Relaxed structures from a DFT study of the reaction O-ZrCl3* + NH3 → O-ZrCl2(NH2)* + HCl (co-reactant's ligand exchange; following O-H* + ZrCl4 → O-ZrCl3* + HCl; the grafted Zr is bonded to one O and one OH of the surface) on α-cristobalite SiO2(101) with 4.9 single silanols per nm²

They can include metastable forms and reference structures, such as a clean host or a free molecule. Learned potentials proposed many of the starting structures, and made any amorphous part.

A slab (Cl2H17NO64Si32Zr), relaxed in r2SCAN+rVV10 with the first 40 atoms held:
117
Lattice="12.8567 0 0 -2.0524 12.6918 0 0 0 25" pbc="T T F"
H 7.08 2.814 6
H 3.353 5.987 6
H -0.375 9.16 6
H 8.755 12.333 6
H 1.73 0.184 6.474
H 10.859 3.357 6.474
H 7.132 6.53 6.474
H 3.405 9.703 6.474
O 5.86 1.102 7.332
O 2.133 4.275 7.332
O 11.262 7.448 7.332
O 7.535 10.621 7.332
Si 6.589 2.542 7.355
Si 2.862 5.715 7.355
Si -0.866 8.888 7.355
Si 8.264 12.061 7.355
Si 2.254 0.295 7.843
O 9.267 0.518 7.774
Si 11.383 3.467 7.843
O 5.539 3.691 7.774
Si 7.656 6.64 7.843
O 1.812 6.864 7.774
Si 3.929 9.813 7.843
O 10.941 10.037 7.774
O 0 2.816 7.898
O 9.129 5.989 7.898
O 5.402 9.162 7.898
O 1.675 12.335 7.898
Si 5.232 0.017 8.345
O 2.383 1.84 8.29
Si 1.505 3.19 8.345
O 11.512 5.013 8.29
Si 10.634 6.363 8.345
O 7.785 8.186 8.29
Si 6.907 9.536 8.345
O 4.058 11.358 8.29
O 7.806 2.577 8.414
O 4.078 5.75 8.414
O 0.351 8.923 8.414
O 9.481 12.096 8.414
Si 1.645 8.062 8.845
Si 9.106 1.719 8.856
O 10.408 2.674 8.864
Si 5.378 4.895 8.856
O 6.682 5.847 8.863
O 2.951 9.016 8.866
Si 10.782 11.238 8.851
O -0.774 12.195 8.862
O 5.232 0.649 9.835
O 1.532 3.834 9.82
O 10.647 7.003 9.824
O 6.96 10.162 9.829
O 1.406 7.454 10.32
O 10.605 10.662 10.347
O 8.92 1.151 10.36
O 5.186 4.358 10.369
O 0.078 2.153 11.218
O 5.501 8.484 11.218
Si 4.579 0.405 11.288
Si 0.857 3.572 11.255
O 9.233 5.322 11.256
Si 9.998 6.752 11.277
Si 6.306 9.889 11.272
O 1.739 11.682 11.269
O -0.169 4.77 11.593
O 8.975 7.949 11.629
O 5.279 11.099 11.591
O 3.589 1.616 11.676
Si 1.918 7.643 11.839
Si 9.406 1.347 11.896
Si 5.667 4.557 11.905
Si 11.085 10.87 11.88
O 3.393 7.009 12.005
O 10.881 0.744 12.132
O 7.136 3.937 12.122
O -0.309 10.232 12.128
O 2.062 9.209 12.201
O 9.494 2.906 12.299
O 5.77 6.113 12.341
Si 4.902 7.475 12.335
O -1.638 12.437 12.252
O 5.765 0.382 12.397
Si 12.431 1.118 12.366
O 2.013 3.588 12.382
Si 8.681 4.299 12.393
O 11.174 6.776 12.385
O 7.436 9.893 12.422
Si 1.244 10.591 12.364
Si -0.385 5.888 12.748
Si 5.048 12.232 12.712
O 8.364 0.528 12.837
Si 3.348 2.775 12.792
O 4.621 3.767 12.85
O 0.903 6.868 12.83
Si 8.792 9.072 12.792
O 10.02 10.121 12.826
O 5.033 8.321 13.72
O -0.199 1.81 13.825
O 1.573 11.184 13.834
O 8.856 4.991 13.854
O 4.703 11.438 14.129
H 0.69 1.74 14.197
O 2.994 2.152 14.244
H 9.755 5.04 14.206
O -0.731 5.166 14.163
H 5.073 10.542 14.208
H -0.385 4.279 14.309
H 8.374 7.495 14.318
O 8.694 8.4 14.254
H 4.55 8.087 14.519
H 3.718 1.923 14.848
Zr 2.628 11.586 15.409
Cl 5.592 1.112 15.784
Cl 3.612 9.591 16.349
H 0.128 11.511 16.439
N 1.065 11.839 16.645
H 1.069 12.256 17.567
